Relaxed crystal structures

SrMg30NiO32 (P4/mmm), relaxed in r2SCAN+U:
{"group": "P4/mmm", "cell": {"a": 8.492, "c": 8.493}, "sites": [["Sr", "1a", 0, 0, 0], ["Mg", "1b", 0, 0, 0.5], ["Mg", "1d", 0.5, 0.5, 0.5], ["Mg", "2e", 0, 0.5, 0.5], ["Mg", "2f", 0, 0.5, 0], ["Mg", "4j", 0.2557, 0.2557, 0], ["Mg", "4k", 0.2507, 0.2507, 0.5], ["Mg", "8s", 0.2552, 0, 0.255], ["Mg", "8t", 0.2511, 0.5, 0.25], ["Ni", "1c", 0.5, 0.5, 0], ["O", "2g", 0, 0, 0.2705], ["O", "2h", 0.5, 0.5, 0.2521], ["O", "4i", 0, 0.5, 0.2536], ["O", "4l", 0.2706, 0, 0], ["O", "4m", 0.2538, 0, 0.5], ["O", "4n", 0.2525, 0.5, 0], ["O", "4o", 0.2512, 0.5, 0.5], ["O", "8r", 0.2501, 0.2501, 0.2496]]}

Mg15NiO16 (P4/mmm), relaxed in r2SCAN+U:
{"group": "P4/mmm", "cell": {"a": 2.973, "c": 33.614}, "sites": [["Ni", "1a", 0, 0, 0], ["Mg", "2h", 0.5, 0.5, 0.0617], ["Mg", "2g", 0, 0, 0.1248], ["Mg", "2h", 0.5, 0.5, 0.1872], ["Mg", "2g", 0, 0, 0.2498], ["Mg", "2h", 0.5, 0.5, 0.3123], ["Mg", "2g", 0, 0, 0.3749], ["Mg", "2h", 0.5, 0.5, 0.4374], ["Mg", "1b", 0, 0, 0.5], ["O", "1c", 0.5, 0.5, 0], ["O", "2g", 0, 0, 0.0624], ["O", "2h", 0.5, 0.5, 0.1247], ["O", "2g", 0, 0, 0.1873], ["O", "2h", 0.5, 0.5, 0.2498], ["O", "2g", 0, 0, 0.3123], ["O", "2h", 0.5, 0.5, 0.3749], ["O", "2g", 0, 0, 0.4374], ["O", "1d", 0.5, 0.5, 0.5]]}

Mg11NiO12 (P4/mmm), relaxed in r2SCAN+U:
{"group": "P4/mmm", "cell": {"a": 2.973, "c": 25.204}, "sites": [["Ni", "1a", 0, 0, 0], ["Mg", "2h", 0.5, 0.5, 0.0823], ["Mg", "2g", 0, 0, 0.1664], ["Mg", "2h", 0.5, 0.5, 0.2497], ["Mg", "2g", 0, 0, 0.3331], ["Mg", "2h", 0.5, 0.5, 0.4166], ["Mg", "1b", 0, 0, 0.5], ["O", "1c", 0.5, 0.5, 0], ["O", "2g", 0, 0, 0.0832], ["O", "2h", 0.5, 0.5, 0.1663], ["O", "2g", 0, 0, 0.2497], ["O", "2h", 0.5, 0.5, 0.3331], ["O", "2g", 0, 0, 0.4166], ["O", "1d", 0.5, 0.5, 0.5]]}

Mg11NiO12 (P4/mmm), relaxed in r2SCAN+U:
{"group": "P4/mmm", "cell": {"a": 4.204, "c": 12.603}, "sites": [["Ni", "1a", 0, 0, 0], ["Mg", "1c", 0.5, 0.5, 0], ["Mg", "4i", 0, 0.5, 0.1658], ["Mg", "2g", 0, 0, 0.3336], ["Mg", "2h", 0.5, 0.5, 0.333], ["Mg", "2e", 0, 0.5, 0.5], ["O", "2f", 0, 0.5, 0], ["O", "2g", 0, 0, 0.1672], ["O", "2h", 0.5, 0.5, 0.1661], ["O", "4i", 0, 0.5, 0.3331], ["O", "1b", 0, 0, 0.5], ["O", "1d", 0.5, 0.5, 0.5]]}

Mg11NiO12 (P4/mmm), relaxed in r2SCAN+U:
{"group": "P4/mmm", "cell": {"a": 4.203, "c": 25.212}, "sites": [["Ni", "2g", 0, 0, 0.0836], ["Mg", "2f", 0, 0.5, 0], ["Mg", "2h", 0.5, 0.5, 0.083], ["Mg", "4i", 0, 0.5, 0.166], ["Mg", "2g", 0, 0, 0.25], ["Mg", "2h", 0.5, 0.5, 0.2496], ["Mg", "4i", 0, 0.5, 0.3332], ["Mg", "2g", 0, 0, 0.4166], ["Mg", "2h", 0.5, 0.5, 0.4166], ["Mg", "2e", 0, 0.5, 0.5], ["O", "1a", 0, 0, 0], ["O", "1c", 0.5, 0.5, 0], ["O", "4i", 0, 0.5, 0.0832], ["O", "2g", 0, 0, 0.1668], ["O", "2h", 0.5, 0.5, 0.1662], ["O", "4i", 0, 0.5, 0.2497], ["O", "2g", 0, 0, 0.3332], ["O", "2h", 0.5, 0.5, 0.3332], ["O", "4i", 0, 0.5, 0.4166], ["O", "1b", 0, 0, 0.5], ["O", "1d", 0.5, 0.5, 0.5]]}
